Relaxed structures: Fm-3m Rh(111) on P63/mmc MoS2(0001)

4 cells of Rh(111) on 3 of MoS2(0001), with [1-10] along [1-100]; the film is strained by +2.5% and +2.5% in the plane and −1.1% along its normal. The learned potential PET-MAD placed the film on the substrate, for up to three pairs of terminations. DFT then relaxed up to 6 Å on each side of the interface, with the rest of the substrate held and the rest of the film rigid, and the same atoms of each slab alone.

The interface (Mo12Rh24S24), relaxed in r2SCAN+rVV10:
60
Lattice="0 5.4989 0 -4.7622 -2.7494 0 0 0 48" pbc="T T F"
S -3.176 -1.832 6.77
S -1.589 0.918 6.77
S -0.001 3.667 6.77
Mo -1.59 -0.916 8.326
Mo -3.177 1.833 8.326
Mo -0.002 1.833 8.326
S -3.177 -1.831 9.882
S -1.589 0.918 9.882
S -0.002 3.668 9.882
S -1.587 -0.916 12.931
S -3.175 1.833 12.931
S 0 1.833 12.931
Mo -3.175 -1.833 14.487
Mo -1.587 0.916 14.487
Mo 0 3.666 14.487
S -1.587 -0.916 16.043
S -3.175 1.833 16.043
S 0 1.833 16.043
S -3.175 -1.833 19.132
S -1.587 0.916 19.132
S 0 3.666 19.132
Mo -1.587 -0.916 20.688
Mo -3.175 1.833 20.688
Mo 0 1.833 20.688
S -3.175 -1.833 22.244
S -1.587 0.916 22.244
S 0 3.666 22.244
S -1.575 -0.903 25.262
S -3.14 1.808 25.262
S -0.009 1.807 25.262
Mo -4.748 0.903 26.787
Mo -3.162 3.653 26.788
Mo -1.574 0.905 26.864
S -4.679 -0.891 28.388
S -3.23 1.861 28.388
S -1.576 4.489 28.387
Rh -4.013 -0.511 30.57
Rh -1.574 0.898 30.603
Rh -3.897 2.236 30.566
Rh -1.56 3.715 30.564
Rh -3.139 0.882 32.716
Rh -0.8 2.306 32.709
Rh -3.143 3.663 32.739
Rh -0.737 5.064 32.712
Rh -4.735 0.908 34.842
Rh -4.738 -1.84 34.866
Rh -2.352 -0.463 34.868
Rh -2.353 2.284 34.868
Rh -3.936 -0.456 37.034
Rh -1.555 0.918 37.034
Rh -3.936 2.293 37.034
Rh -1.555 3.668 37.034
Rh -3.145 0.914 39.175
Rh -0.764 2.288 39.175
Rh -3.145 3.663 39.175
Rh -0.764 5.038 39.175
Rh -4.731 -1.836 41.273
Rh -2.35 -0.461 41.273
Rh -4.731 0.914 41.273
Rh -2.35 2.288 41.273

The strained slab of Fm-3m Rh(111) alone (Rh24), relaxed in r2SCAN+rVV10:
24
Lattice="0 5.4989 0 -4.7622 -2.7494 0 0 0 24" pbc="T T F"
Rh -3.935 -0.478 6.673
Rh -1.553 0.896 6.673
Rh -3.935 2.271 6.673
Rh -1.553 3.646 6.673
Rh -3.143 0.898 8.771
Rh -0.762 2.272 8.771
Rh -3.143 3.647 8.771
Rh -0.762 5.022 8.771
Rh -4.73 -1.85 10.909
Rh -2.349 -0.476 10.909
Rh -4.73 0.899 10.909
Rh -2.349 2.274 10.909
Rh -3.936 -0.473 13.088
Rh -1.555 0.902 13.088
Rh -3.936 2.277 13.088
Rh -1.555 3.651 13.088
Rh -3.145 0.897 15.229
Rh -0.764 2.272 15.229
Rh -3.145 3.646 15.229
Rh -0.764 5.021 15.229
Rh -4.731 -1.852 17.327
Rh -2.349 -0.478 17.327
Rh -4.731 0.897 17.327
Rh -2.349 2.272 17.327
